Relaxed structures from a DFT study of these cases:
- the reaction Zr(Me2amd)* + F* + H(Me2amd)(g) → Zr(Me2amd)2* + HF(g) (Me2amd = N,N'-dimethylacetamidinate) at the added Zr atom (originally bonded to 6 F) on β-ZrF4(100) with one added ZrF4 unit
- the reaction Zr(Me2amd)2* + 2 F* → ZrF2(Me2amd)2(g) (Me2amd = N,N'-dimethylacetamidinate) at the added Zr atom (originally bonded to 6 F) on β-ZrF4(100) with one added ZrF4 unit
- the reaction Zr* + 4 F* → ZrF4(g) at the added Zr atom (originally bonded to 6 F) on β-ZrF4(100) with one added ZrF4 unit
- the reaction Zr* + 4 F* + 2 H(Me2amd)(g) → ZrF2(Me2amd)2(g) + 2 HF(g) (Me2amd = N,N'-dimethylacetamidinate) at the added Zr atom (originally bonded to 6 F) on β-ZrF4(100) with one added ZrF4 unit
- the etch reaction ZrF4(s) + 2 H(Me2amd)(g) → ZrF2(Me2amd)2(g) + 2 HF(g) (Me2amd = N,N'-dimethylacetamidinate) of bulk ZrF4 (C2/c)
- the added Zr atom (originally bonded to 6 F) carrying 1 Me2amd (the surface has 1 F fewer; Me2amd = N,N'-dimethylacetamidinate) on β-ZrF4(100) with one added ZrF4 unit
- the added Zr atom (originally bonded to 6 F) carrying 2 Me2amd (the surface has 2 F fewer; Me2amd = N,N'-dimethylacetamidinate) on β-ZrF4(100) with one added ZrF4 unit

They can include metastable forms and reference structures, such as a clean host or a free molecule. Learned potentials proposed many of the starting structures, and made any amorphous part.

A slab (C8F130H18N4Zr33), relaxed in r2SCAN+rVV10 with the first 54 atoms held:
193
Lattice="12.5928 0 0 3.1541 12.1914 0 0 0 35" pbc="T T F"
F 8.293 0.229 6.013
F 3.203 1.425 6
F 3.574 6.325 6.014
F 11.076 7.521 6
F 10.513 4.226 6.604
F 6.764 6.041 6.618
F 5.794 10.322 6.604
F 14.638 12.137 6.617
F 1.495 4.386 6.896
F 9.369 10.482 6.896
F 5.878 0.895 7.079
F 13.751 6.991 7.079
F 4.005 3.724 7.285
F 11.879 9.819 7.285
Zr 4.113 1.719 7.613
Zr 2.83 5.574 7.57
Zr 11.987 7.815 7.613
Zr 10.704 11.67 7.57
F 10.845 2.102 8.087
F 6.126 8.197 8.088
F 8.74 5.354 8.188
F 4.021 11.45 8.188
F 11.486 5.972 8.32
F 6.767 12.068 8.32
F 4.787 5.819 8.4
F 12.66 11.915 8.4
Zr 11.532 0.152 8.48
Zr 10.416 4.125 8.471
Zr 6.812 6.248 8.48
Zr 5.697 10.221 8.471
F 7.436 0.999 9.049
F 2.662 2.151 9
F 2.717 7.094 9.049
F 10.536 8.247 9.001
F 0.376 1.393 9.327
F 5.309 2.244 9.284
F 8.855 3.015 9.265
F 12.305 3.808 9.312
F 6.688 4.335 9.289
F 8.249 7.488 9.327
F 13.182 8.34 9.285
F 4.135 9.111 9.265
F 7.586 9.904 9.312
F 14.561 10.431 9.289
F 2.225 4.56 9.396
F 10.1 10.656 9.396
F 10.72 0.757 10.428
Zr 7.088 2.545 10.386
Zr 1.327 2.974 10.4
F 10.132 5.055 10.414
F 6.001 6.853 10.428
Zr 2.369 8.641 10.386
Zr 9.201 9.069 10.4
F 5.413 11.15 10.414
F 14.067 7.054 11.435
F 11.014 9.428 11.419
F 6.188 0.985 11.458
F 1.842 1.197 11.457
F 8.639 1.621 11.485
F 3.103 3.367 11.488
F 5.617 3.501 11.548
F 8.038 4.022 11.472
F 9.708 7.298 11.451
F 3.925 7.74 11.511
F 3.322 10.14 11.473
F 8.665 10.739 11.532
F 12.288 2.456 11.565
F 13.417 4.633 11.567
F 7.549 8.556 11.551
F 13.52 9.58 11.573
F 12.231 0.099 12.349
Zr 9.382 5.385 12.333
F 7.489 6.165 12.303
Zr 4.671 11.484 12.35
Zr 10.607 1.466 12.362
F 10.3 3.482 12.366
Zr 5.892 7.559 12.369
F 5.585 9.596 12.421
F 5.086 5.703 12.821
F 11.39 5.681 12.772
F 6.677 11.815 12.767
F 13.011 11.782 12.773
F 10.595 11.338 12.96
Zr 12.152 9.929 13.126
F 4.632 1.798 13.205
Zr 4.303 3.809 13.171
F 2.684 5.183 13.226
Zr 13.391 6.001 13.184
F 12.445 7.893 13.17
Zr 8.696 12.088 13.167
F 9.363 6.733 13.936
F 2.216 7.446 13.852
F 10.449 9.031 13.878
F 1.494 0.607 13.991
F 9.289 1.797 13.974
F 2.604 2.799 13.952
F 6.279 3.629 14.031
F 8.674 4.331 14.026
F 4.639 7.948 14.049
F 7.138 7.889 14.022
F 8.359 10.199 14.018
F 6.913 1.205 14.078
F 11.799 1.846 14.082
F 13.045 4.043 14.052
F 3.871 10.401 14.07
F 13.978 9.75 14.164
F 11.872 10.882 15.048
F 4.882 0.214 15.149
Zr 0.977 2.312 15.113
Zr 7.847 2.753 15.148
F 4.187 4.414 15.136
F 12.837 6.296 15.119
Zr 8.885 8.398 15.095
Zr 3.059 8.791 15.124
F 10.691 7.631 15.875
F 3.541 6.896 16.074
F 7.266 9.178 16.14
F 0.219 0.689 16.236
F 2.659 1.428 16.197
F 9.631 3.123 16.151
F 1.923 3.805 16.228
F 9.701 9.983 16.241
F 8.265 0.963 16.282
F 6.085 2.307 16.281
F 14.065 8.189 16.269
F 7.486 4.352 16.432
F 8.285 6.906 16.402
F 15.052 10.422 16.421
F 12.17 3.083 16.475
F 4.633 9.163 16.493
Zr 4.531 1.185 17.043
F 12.164 9.405 17.033
Zr 11.179 11.194 16.995
Zr 3.344 5.102 17.053
F 5.41 5.467 17.166
Zr 12.356 7.264 17.169
F 6.838 11.471 17.203
F 11.462 5.429 17.307
F 14.061 5.912 17.355
F 6.27 0.032 17.456
F 4.041 3.163 17.491
F 13.106 11.769 17.635
Zr 6.147 9.679 17.879
Zr 15.18 11.823 17.877
Zr 10.732 3.498 17.968
Zr 7.316 5.809 17.971
F 6.182 7.617 18.019
F 4.508 11.199 18.033
F 9.189 4.886 18.226
F 10.638 7.788 18.339
F 11.779 1.532 18.44
F 8.076 9.534 18.534
F 9.378 2.351 18.707
F 10.74 10.48 18.803
F 4.326 1.061 18.924
F 3.47 5.36 18.92
F 13.114 7.666 18.873
F 8.294 7.048 19.245
F 6.716 4.768 19.432
F 11.717 3.971 19.527
F 14.958 11.063 19.594
F 5.648 9.628 19.713
Zr 9.595 8.738 19.963
H 6.877 0.16 20.292
H 13.433 9.345 20.684
H 12.336 10.719 20.813
H 9.176 5.276 20.855
N 8.983 10.683 20.934
N 10.33 6.977 21.112
N 11.413 8.888 21.11
C 9.4 12.05 21.127
H 5.403 0.552 21.153
C 12.572 9.74 21.228
H 13.422 6.868 21.339
N 8.01 8.773 21.422
H 10.792 4.941 21.461
C 9.96 5.645 21.516
C 11.444 7.589 21.454
H 7.134 6.906 21.584
C 8.066 10.088 21.669
H 6.007 8.243 21.813
C 7.028 7.902 22.013
H 9.987 12.172 22.046
C 12.633 6.955 22.092
H 12.86 9.887 22.275
H 6.138 10.709 22.274
H 9.557 5.638 22.536
H 12.409 5.966 22.479
C 7.162 10.753 22.653
H 7.432 11.792 22.82
H 13.017 7.584 22.896
H 7.157 7.813 23.099
H 7.178 10.218 23.604

A slab (C8F130H18N4Zr33), relaxed in r2SCAN+rVV10 with the first 54 atoms held:
193
Lattice="12.5928 0 0 3.1541 12.1914 0 0 0 35" pbc="T T F"
F 8.293 0.229 6.013
F 3.203 1.425 6
F 3.574 6.325 6.014
F 11.076 7.521 6
F 10.513 4.226 6.604
F 6.764 6.041 6.618
F 5.794 10.322 6.604
F 14.638 12.137 6.617
F 1.495 4.386 6.896
F 9.369 10.482 6.896
F 5.878 0.895 7.079
F 13.751 6.991 7.079
F 4.005 3.724 7.285
F 11.879 9.819 7.285
Zr 4.113 1.719 7.613
Zr 2.83 5.574 7.57
Zr 11.987 7.815 7.613
Zr 10.704 11.67 7.57
F 10.845 2.102 8.087
F 6.126 8.197 8.088
F 8.74 5.354 8.188
F 4.021 11.45 8.188
F 11.486 5.972 8.32
F 6.767 12.068 8.32
F 4.787 5.819 8.4
F 12.66 11.915 8.4
Zr 11.532 0.152 8.48
Zr 10.416 4.125 8.471
Zr 6.812 6.248 8.48
Zr 5.697 10.221 8.471
F 7.436 0.999 9.049
F 2.662 2.151 9
F 2.717 7.094 9.049
F 10.536 8.247 9.001
F 0.376 1.393 9.327
F 5.309 2.244 9.284
F 8.855 3.015 9.265
F 12.305 3.808 9.312
F 6.688 4.335 9.289
F 8.249 7.488 9.327
F 13.182 8.34 9.285
F 4.135 9.111 9.265
F 7.586 9.904 9.312
F 14.561 10.431 9.289
F 2.225 4.56 9.396
F 10.1 10.656 9.396
F 10.72 0.757 10.428
Zr 7.088 2.545 10.386
Zr 1.327 2.974 10.4
F 10.132 5.055 10.414
F 6.001 6.853 10.428
Zr 2.369 8.641 10.386
Zr 9.201 9.069 10.4
F 5.413 11.15 10.414
F 6.134 0.961 11.394
F 3.147 3.388 11.416
F 14.033 7.043 11.412
F 11.016 9.484 11.404
F 1.848 1.204 11.467
F 8.629 1.611 11.5
F 8.051 4.016 11.484
F 9.713 7.295 11.464
F 3.916 7.738 11.513
F 7.563 8.542 11.545
F 3.327 10.143 11.46
F 12.291 2.439 11.577
F 5.647 3.487 11.571
F 13.424 4.614 11.574
F 13.526 9.559 11.583
F 8.672 10.725 11.554
F 12.217 0.082 12.347
F 7.495 6.152 12.323
Zr 4.668 11.477 12.332
Zr 10.595 1.451 12.365
F 10.311 3.472 12.37
Zr 9.389 5.385 12.354
Zr 5.908 7.559 12.366
F 5.599 9.584 12.368
F 5.078 5.705 12.791
F 11.397 5.689 12.753
F 6.659 11.817 12.78
F 12.976 11.781 12.789
Zr 4.284 3.824 13.131
F 10.572 11.368 13.091
F 4.559 1.811 13.213
F 2.687 5.214 13.188
Zr 13.388 6.024 13.169
F 12.419 7.899 13.205
Zr 12.125 9.918 13.163
Zr 8.681 12.104 13.15
F 2.481 2.836 13.748
F 10.305 8.982 13.707
F 6.892 1.432 13.764
F 2.218 7.471 13.784
F 1.455 0.578 14.011
F 9.337 1.804 14.036
F 13.014 4.092 14.045
F 9.377 6.671 14.006
F 4.668 7.923 14.039
F 7.17 7.896 14.013
F 3.957 10.373 14.025
F 11.817 1.803 14.091
F 6.208 3.735 14.088
F 8.71 4.258 14.058
F 14.055 9.768 14.091
F 8.293 10.24 14.051
Zr 1.006 2.346 15.016
F 5.066 0.261 15.147
Zr 7.761 2.702 15.097
F 4.034 4.309 15.121
F 12.902 6.333 15.123
Zr 8.905 8.453 15.105
Zr 3.07 8.789 15.058
F 11.86 10.527 15.087
F 10.828 7.796 15.83
F 7.926 0.74 15.926
F 2.835 1.52 15.916
F 3.442 6.838 15.977
F 12.001 3.203 16.235
F 7.234 9.133 16.164
F 15.248 10.505 16.238
F 6.071 2.364 16.322
F 1.824 3.741 16.312
F 7.534 4.419 16.328
F 14.072 8.304 16.284
F 9.66 9.995 16.268
F 0.444 0.95 16.472
F 9.376 2.751 16.51
F 8.406 6.924 16.452
F 4.609 9.058 16.479
F 13.271 11.847 16.787
Zr 4.504 1.17 17.045
Zr 3.302 5.086 17.025
F 5.374 5.464 17.001
F 6.686 11.473 17.072
F 11.425 5.476 17.229
Zr 12.398 7.381 17.2
Zr 11.169 11.247 17.177
F 14.025 5.918 17.347
F 12.275 9.509 17.37
F 4.013 3.174 17.527
F 6.121 0.037 17.565
Zr 15.057 11.893 17.683
Zr 10.776 3.643 17.77
Zr 7.241 5.808 17.864
Zr 6.054 9.685 17.853
F 6.137 7.578 17.987
F 4.348 11.15 18.059
F 11.247 1.616 18.222
F 9.115 4.655 18.282
F 10.65 7.686 18.31
F 8.553 0.237 18.598
F 7.912 9.504 18.602
F 10.385 10.246 18.794
F 3.995 1.019 18.874
F 3.519 5.459 18.864
F 13.133 7.586 18.943
F 8.276 6.937 19.18
F 6.633 4.704 19.275
F 14.552 11.205 19.363
F 11.611 3.839 19.455
F 5.493 9.541 19.668
Zr 9.51 8.631 19.952
H 9.886 12.157 20.4
H 12.198 10.65 20.722
H 13.377 9.341 20.766
H 5.091 0.3 20.941
H 9.19 5.128 20.881
N 10.358 6.831 21.013
N 11.36 8.783 21.03
N 8.889 10.477 21.072
C 9.138 11.895 21.147
C 12.448 9.709 21.211
C 11.408 7.507 21.434
C 9.96 5.548 21.53
H 5.937 7.901 21.521
N 7.958 8.529 21.47
H 10.785 4.833 21.563
H 7.153 6.624 21.579
H 13.436 6.957 21.595
C 7.914 9.852 21.694
C 6.922 7.633 21.92
H 5.883 10.333 22.056
H 9.533 12.183 22.128
C 12.546 6.964 22.23
H 12.631 9.921 22.272
H 9.529 5.63 22.536
C 6.855 10.492 22.529
H 12.357 5.954 22.582
H 7.025 11.559 22.647
H 6.853 7.605 23.014
H 12.761 7.611 23.082
H 6.819 10.022 23.513

A slab (C8F130H18N4Zr33), relaxed in r2SCAN+rVV10 with the first 54 atoms held:
193
Lattice="12.5928 0 0 3.1541 12.1914 0 0 0 35" pbc="T T F"
F 8.293 0.229 6.013
F 3.203 1.425 6
F 3.574 6.325 6.014
F 11.076 7.521 6
F 10.513 4.226 6.604
F 6.764 6.041 6.618
F 5.794 10.322 6.604
F 14.638 12.137 6.617
F 1.495 4.386 6.896
F 9.369 10.482 6.896
F 5.878 0.895 7.079
F 13.751 6.991 7.079
F 4.005 3.724 7.285
F 11.879 9.819 7.285
Zr 4.113 1.719 7.613
Zr 2.83 5.574 7.57
Zr 11.987 7.815 7.613
Zr 10.704 11.67 7.57
F 10.845 2.102 8.087
F 6.126 8.197 8.088
F 8.74 5.354 8.188
F 4.021 11.45 8.188
F 11.486 5.972 8.32
F 6.767 12.068 8.32
F 4.787 5.819 8.4
F 12.66 11.915 8.4
Zr 11.532 0.152 8.48
Zr 10.416 4.125 8.471
Zr 6.812 6.248 8.48
Zr 5.697 10.221 8.471
F 7.436 0.999 9.049
F 2.662 2.151 9
F 2.717 7.094 9.049
F 10.536 8.247 9.001
F 0.376 1.393 9.327
F 5.309 2.244 9.284
F 8.855 3.015 9.265
F 12.305 3.808 9.312
F 6.688 4.335 9.289
F 8.249 7.488 9.327
F 13.182 8.34 9.285
F 4.135 9.111 9.265
F 7.586 9.904 9.312
F 14.561 10.431 9.289
F 2.225 4.56 9.396
F 10.1 10.656 9.396
F 10.72 0.757 10.428
Zr 7.088 2.545 10.386
Zr 1.327 2.974 10.4
F 10.132 5.055 10.414
F 6.001 6.853 10.428
Zr 2.369 8.641 10.386
Zr 9.201 9.069 10.4
F 5.413 11.15 10.414
F 14.1 7.04 11.433
F 9.699 7.282 11.423
F 6.193 0.982 11.465
F 1.838 1.194 11.457
F 8.636 1.632 11.485
F 3.109 3.355 11.481
F 5.614 3.486 11.547
F 8.027 4.041 11.472
F 3.931 7.753 11.512
F 7.551 8.559 11.543
F 10.966 9.409 11.489
F 13.505 9.589 11.55
F 3.313 10.151 11.473
F 8.654 10.756 11.514
F 12.281 2.457 11.558
F 13.422 4.621 11.587
Zr 9.386 5.39 12.334
Zr 4.667 11.485 12.35
F 12.221 0.101 12.368
Zr 10.605 1.469 12.36
F 10.287 3.483 12.369
F 7.492 6.181 12.354
Zr 5.896 7.562 12.37
F 5.576 9.596 12.407
F 12.99 11.787 12.739
F 5.083 5.697 12.793
F 11.398 5.668 12.752
F 6.675 11.799 12.792
F 10.581 11.285 13.006
F 12.468 7.889 13.078
F 4.635 1.793 13.236
Zr 4.301 3.808 13.164
F 2.685 5.18 13.213
Zr 13.387 6.01 13.197
Zr 12.177 9.927 13.151
Zr 8.7 12.072 13.163
F 2.589 2.809 13.943
F 9.433 6.8 13.894
F 2.218 7.414 13.889
F 1.482 0.614 13.984
F 9.296 1.798 13.976
F 6.292 3.645 14.019
F 4.637 7.924 14.043
F 7.116 7.976 14.017
F 8.424 10.124 13.978
F 6.93 1.196 14.051
F 11.806 1.889 14.07
F 13.058 4.103 14.117
F 8.678 4.365 14.051
F 10.633 8.995 14.133
F 14.013 9.748 14.133
F 3.89 10.4 14.068
F 11.961 10.991 15.046
F 4.899 0.135 15.135
Zr 0.972 2.313 15.121
Zr 7.84 2.754 15.14
F 4.195 4.442 15.123
F 12.689 6.404 15.109
Zr 8.876 8.371 15.132
Zr 3.092 8.787 15.131
F 8.009 6.689 16.043
F 9.651 3.141 16.123
F 3.588 6.931 16.137
F 0.191 0.692 16.227
F 2.651 1.392 16.16
F 6.023 2.257 16.178
F 1.957 3.764 16.248
F 10.424 7.571 16.231
F 14.067 8.203 16.193
F 9.673 10.081 16.193
F 8.253 1.005 16.306
F 7.408 9.09 16.376
F 15.076 10.405 16.427
F 12.182 3.1 16.486
F 4.699 9.218 16.456
F 7.457 4.206 16.563
F 12.088 9.368 16.916
Zr 4.508 1.145 17.014
Zr 3.37 5.086 17.05
Zr 11.164 11.215 16.953
F 5.43 5.443 17.208
Zr 12.429 7.288 17.219
F 6.822 11.421 17.152
F 14.076 5.893 17.26
F 11.539 5.444 17.424
F 6.267 0.073 17.495
F 4.074 3.14 17.457
F 13.086 11.719 17.637
Zr 7.364 5.876 17.887
Zr 15.164 11.811 17.878
Zr 10.718 3.512 17.958
Zr 6.095 9.687 17.975
F 4.512 11.264 18.049
F 6.143 7.627 18.072
F 9.211 4.937 18.212
F 11.702 1.509 18.402
F 8.561 7.401 18.509
F 9.33 2.396 18.691
F 11.053 7.753 18.736
F 13.514 7.846 18.688
F 10.691 10.434 18.724
F 4.195 1.041 18.883
F 3.423 5.285 18.922
F 7.887 9.802 18.961
F 11.718 3.839 19.541
F 6.865 5.218 19.59
F 14.91 11.073 19.601
F 5.289 9.507 19.68
Zr 9.579 8.707 19.985
H 6.183 0.336 20.378
H 11.593 5.902 20.718
H 7.824 11.736 20.79
H 13.271 9.538 20.857
H 12.045 12.055 20.878
N 9.716 6.734 20.991
H 12.793 7.87 21.11
C 8.855 11.869 21.108
N 9.491 10.576 21.211
N 7.981 8.053 21.304
N 11.222 9.211 21.331
C 10.796 5.897 21.457
C 12.63 8.886 21.457
C 10.782 10.465 21.485
H 10.483 4.856 21.572
H 6.692 9.635 21.665
C 8.685 7.02 21.769
C 11.669 11.62 21.81
H 5.993 8.061 22.003
H 5.686 0.191 22.075
C 6.912 8.651 22.071
H 7.968 0.209 22.336
H 11.211 6.246 22.411
H 12.53 11.311 22.398
H 12.953 8.944 22.503
H 8.83 5.341 23.086
C 8.373 6.327 23.054
H 7.18 8.771 23.127
H 7.296 6.235 23.182
H 8.76 6.912 23.894

A slab (C8F130H18N4Zr33), relaxed in r2SCAN+rVV10 with the first 54 atoms held:
193
Lattice="12.5928 0 0 3.1541 12.1914 0 0 0 35" pbc="T T F"
F 8.293 0.229 6.013
F 3.203 1.425 6
F 3.574 6.325 6.014
F 11.076 7.521 6
F 10.513 4.226 6.604
F 6.764 6.041 6.618
F 5.794 10.322 6.604
F 14.638 12.137 6.617
F 1.495 4.386 6.896
F 9.369 10.482 6.896
F 5.878 0.895 7.079
F 13.751 6.991 7.079
F 4.005 3.724 7.285
F 11.879 9.819 7.285
Zr 4.113 1.719 7.613
Zr 2.83 5.574 7.57
Zr 11.987 7.815 7.613
Zr 10.704 11.67 7.57
F 10.845 2.102 8.087
F 6.126 8.197 8.088
F 8.74 5.354 8.188
F 4.021 11.45 8.188
F 11.486 5.972 8.32
F 6.767 12.068 8.32
F 4.787 5.819 8.4
F 12.66 11.915 8.4
Zr 11.532 0.152 8.48
Zr 10.416 4.125 8.471
Zr 6.812 6.248 8.48
Zr 5.697 10.221 8.471
F 7.436 0.999 9.049
F 2.662 2.151 9
F 2.717 7.094 9.049
F 10.536 8.247 9.001
F 0.376 1.393 9.327
F 5.309 2.244 9.284
F 8.855 3.015 9.265
F 12.305 3.808 9.312
F 6.688 4.335 9.289
F 8.249 7.488 9.327
F 13.182 8.34 9.285
F 4.135 9.111 9.265
F 7.586 9.904 9.312
F 14.561 10.431 9.289
F 2.225 4.56 9.396
F 10.1 10.656 9.396
F 10.72 0.757 10.428
Zr 7.088 2.545 10.386
Zr 1.327 2.974 10.4
F 10.132 5.055 10.414
F 6.001 6.853 10.428
Zr 2.369 8.641 10.386
Zr 9.201 9.069 10.4
F 5.413 11.15 10.414
F 1.836 1.183 11.442
F 9.705 7.292 11.443
F 6.221 0.959 11.462
F 8.642 1.644 11.485
F 3.08 3.321 11.509
F 5.611 3.479 11.546
F 8.022 4.058 11.459
F 13.377 4.651 11.525
F 14.091 7.052 11.451
F 3.922 7.746 11.496
F 10.964 9.435 11.503
F 13.49 9.572 11.55
F 3.306 10.155 11.457
F 12.293 2.455 11.567
F 7.556 8.562 11.555
F 8.684 10.742 11.554
Zr 9.381 5.393 12.341
Zr 4.665 11.487 12.338
F 12.218 0.101 12.373
Zr 10.604 1.468 12.373
F 10.299 3.489 12.36
F 7.492 6.198 12.367
Zr 5.893 7.562 12.367
F 5.564 9.582 12.39
F 5.087 5.691 12.74
F 11.387 5.679 12.778
F 6.672 11.767 12.793
F 12.974 11.778 12.761
F 2.684 5.156 13.1
F 10.578 11.283 13.139
F 4.604 1.779 13.153
Zr 4.308 3.818 13.172
Zr 13.398 5.974 13.151
F 12.494 7.88 13.16
Zr 12.171 9.909 13.171
Zr 8.689 12.086 13.183
F 1.525 0.665 13.959
F 6.882 1.252 14.033
F 9.291 1.812 13.969
F 13.117 4.023 14.024
F 8.646 4.336 13.999
F 9.38 6.769 13.954
F 2.204 7.307 14
F 4.581 7.885 13.99
F 14.112 9.727 14.046
F 3.887 10.436 14.019
F 11.815 1.877 14.077
F 2.72 2.831 14.126
F 6.206 3.645 14.06
F 7.088 7.988 14.069
F 10.559 8.943 14.082
F 8.392 10.161 14.054
Zr 0.991 2.293 15.144
F 4.154 4.697 15.084
F 12.718 6.264 15.084
Zr 3.091 8.809 15.101
F 12.078 10.723 15.111
F 4.832 0.189 15.157
Zr 7.826 2.776 15.157
Zr 8.841 8.395 15.169
F 4.916 9.375 16.053
F 0.18 0.641 16.172
F 8.252 0.953 16.201
F 9.605 3.143 16.157
F 8.064 6.784 16.216
F 10.485 7.557 16.238
F 13.903 8.315 16.151
F 2.597 1.365 16.295
F 6.099 2.237 16.268
F 1.868 3.884 16.257
F 7.414 4.371 16.35
F 3.572 7.117 16.287
F 9.786 10.017 16.266
F 7.466 9.249 16.442
F 12.167 3.028 16.469
F 2.687 10.282 16.544
Zr 3.346 5.131 17.03
Zr 12.367 7.223 17.021
Zr 11.249 11.251 17.024
Zr 4.538 1.155 17.072
F 4.06 3.169 17.241
F 11.519 5.363 17.182
F 13.321 11.821 17.167
F 5.334 5.478 17.364
F 14.109 6.107 17.356
F 11.992 9.314 17.351
F 6.916 11.429 17.474
F 9.425 12.186 17.477
F 6.21 7.631 17.819
Zr 5.892 9.643 17.84
Zr 15.213 11.839 17.895
Zr 10.735 3.502 17.955
Zr 7.336 5.797 18.027
F 9.264 4.971 18.154
F 4.594 11.445 18.162
F 11.829 1.551 18.465
F 8.654 7.406 18.64
F 4.219 9.065 18.615
F 9.395 2.362 18.705
F 6.931 4.119 18.885
F 3.214 4.985 18.914
F 12.281 7.267 18.908
F 11.466 11.356 18.903
F 4.416 1.283 18.957
F 11.632 4.046 19.547
F 6.919 9.396 19.566
F 14.716 11.071 19.551
H 4.828 7.32 19.708
N 6.677 6.459 20.2
H 9.671 12.012 20.208
H 7.999 11.482 20.304
H 4.693 5.751 20.486
C 5.253 6.686 20.477
Zr 8.384 8.023 20.641
N 9.371 9.966 20.642
C 8.983 11.358 20.746
C 7.319 5.598 21.053
N 8.613 5.792 21.066
H 11.797 6.531 21.132
H 12.469 10.215 21.142
H 5.926 4.016 21.241
N 10.487 8.149 21.23
C 10.479 9.486 21.206
H 10.507 5.021 21.438
H 5.132 7.192 21.439
H 9.22 3.839 21.559
C 11.624 7.414 21.742
H 12.536 8.01 21.696
C 9.489 4.875 21.775
C 11.576 10.331 21.762
H 11.304 11.382 21.754
H 8.924 11.687 21.789
C 6.574 4.614 21.883
F 7.413 8.3 22.28
H 7.244 3.963 22.435
H 5.94 5.15 22.593
H 11.466 7.102 22.78
H 11.829 10.02 22.776
H 9.45 5.034 22.858

A molecule (C8F2H18N4Zr), relaxed in r2SCAN+rVV10:
33
C8F2H18N4Zr
Zr 0.155 -0.972 -1.248
F 0.439 -2.884 -1.33
F 0.125 -0.571 -3.141
N 2.138 -0.764 -0.279
C 3.226 -1.543 0.254
C 2.073 0.564 -0.142
C 3.148 1.355 0.533
N 0.964 1.067 -0.659
C 0.66 2.475 -0.658
H 3.04 -2.593 0.034
H 4.19 -1.274 -0.194
H 3.326 -1.44 1.342
H 4.11 1.16 0.057
H 2.948 2.423 0.507
H 3.241 1.039 1.574
H 1.405 3.067 -1.202
H -0.297 2.624 -1.155
H 0.574 2.887 0.354
N -0.987 -1.06 0.711
C -0.863 -1.399 2.106
C -2.083 -0.537 0.186
C -3.326 -0.199 0.946
N -1.963 -0.322 -1.126
C -3.004 0.298 -1.906
H -0.96 -0.526 2.763
H -1.6 -2.145 2.425
H 0.125 -1.827 2.273
H -4.19 -0.679 0.483
H -3.266 -0.502 1.987
H -3.504 0.878 0.903
H -3.265 1.3 -1.542
H -3.924 -0.299 -1.922
H -2.655 0.396 -2.933

A molecule (C8F2H18N4Zr), relaxed in r2SCAN+rVV10:
33
C8F2H18N4Zr
Zr -0.222 -0.63 0.43
F 1 -2.081 0.796
F -2.018 -0.71 1.139
N 0.347 0.266 2.448
C 0.38 -0.144 3.829
C 1.317 0.967 1.894
C 2.51 1.494 2.628
N 1.152 1.104 0.571
C 2.153 1.727 -0.261
H 1.24 -0.784 4.063
H 0.397 0.711 4.513
H -0.525 -0.712 4.043
H 2.856 2.431 2.195
H 3.33 0.773 2.555
H 2.29 1.64 3.682
H 1.905 1.538 -1.305
H 2.188 2.814 -0.12
H 3.162 1.333 -0.087
N -0.603 0.262 -1.562
C -0.868 1.579 -2.09
C -1.255 -0.821 -2.007
C -2.262 -0.772 -3.113
N -0.954 -1.904 -1.316
C -1.652 -3.153 -1.495
H -0.456 1.709 -3.098
H -1.937 1.819 -2.131
H -0.393 2.315 -1.443
H -3.233 -0.474 -2.708
H -2.381 -1.747 -3.58
H -1.981 -0.04 -3.868
H -1.226 -3.888 -0.813
H -2.724 -3.075 -1.279
H -1.538 -3.547 -2.511
